Crystal record: Y5Ge (C2/m)

Y5Ge was built from Y5C (R-3m; itself a constructed crystal) by replacing C by B, then replacing B by Ge.

How was it computed?
PBEsol: plane-wave DFT (our DFT code), gave the structure
HSE06: hybrid DFT (our DFT code), relaxed for itself
r2SCAN: meta-GGA DFT (our DFT code), relaxed for itself
HSEsol: hybrid DFT (our DFT code), relaxed for itself

Computing times, on virtual CPUs of a shared Intel Xeon server
Method | k-points | One run
PBEsol (our DFT code) | 13×13×3 | 2.8 min on 1 CPU
OFR2 (VASP) | 13×13×3 | not given
r2SCAN (our DFT code) | 13×13×3 | 1.8 min on 2 CPUs
HSEsol (our DFT code) | 11×11×3 | 3.3 min on 8 CPUs
HSE06 (our DFT code) | 11×11×3 | 3.8 min on 8 CPUs
One run is the wall time to compute the 6-atom cell from scratch, at fixed geometry with those k-points, plus any analysis of its bands, orbitals and charges, which differs between methods.

HSE06 tends to make a metal's bands too wide and its moments too large, so a GGA is often nearer to measurement. HSEsol tends to make a metal's bands too wide and its moments too large, so a GGA is often nearer to measurement. HSEsol is HSE06's screened hybrid on PBEsol in place of PBE. The density of states is a broadened average over interpolated bands, and can be 20% or more from the value at the Fermi level itself. A review of the runs doubts the density of states from PBEsol (our DFT code), OFR2 (VASP), HSEsol (our DFT code) and HSE06 (our DFT code), as the average over energy may be far from the value at the Fermi level itself, and can even change the other way.

Where are the atoms?
The crystal is monoclinic (C2/m). Its primitive cell in fractional coordinates:
a, b, c = 3.653, 3.653, 15.594 Å; α, β, γ = 97.12°, 97.12°, 58.43°
Ge 0.5 0.5 0.5
Y 0 0 0
Y 0.2171 0.2171 0.6259
Y 0.7829 0.7829 0.3741
Y 0.3905 0.3905 0.1831
Y 0.6095 0.6095 0.8169

What is known of its stability?
At 0 K, PBEsol finds almost no stiffness against one strain, though HSE06 finds no imaginary vibration at the zone centre. The machine-learned potential PET-OMat-S relaxes the crystal into a higher symmetry, or very nearly so.

What does the calculation predict?
Property | Method and value
Formation energy (eV/atom) | PBEsol gives −0.174, HSE06 gives −0.184, r2SCAN gives −0.188
Volume per atom (Å³) | PBEsol gives 29.25, HSE06 gives 32.00, r2SCAN gives 31.70, HSEsol gives 30.72
Density of states at E_F (states/eV per atom) | PBEsol gives 1.34, HSE06 gives 1.16, r2SCAN gives 1.37, HSEsol gives 1.10
Highest phonon at Γ (cm⁻¹) | PBEsol gives 224, HSE06 gives 220, r2SCAN gives 217

It has no band gap in PBEsol, and the states at the Fermi level are mainly Y d. It has none in HSEsol or HSE06 either.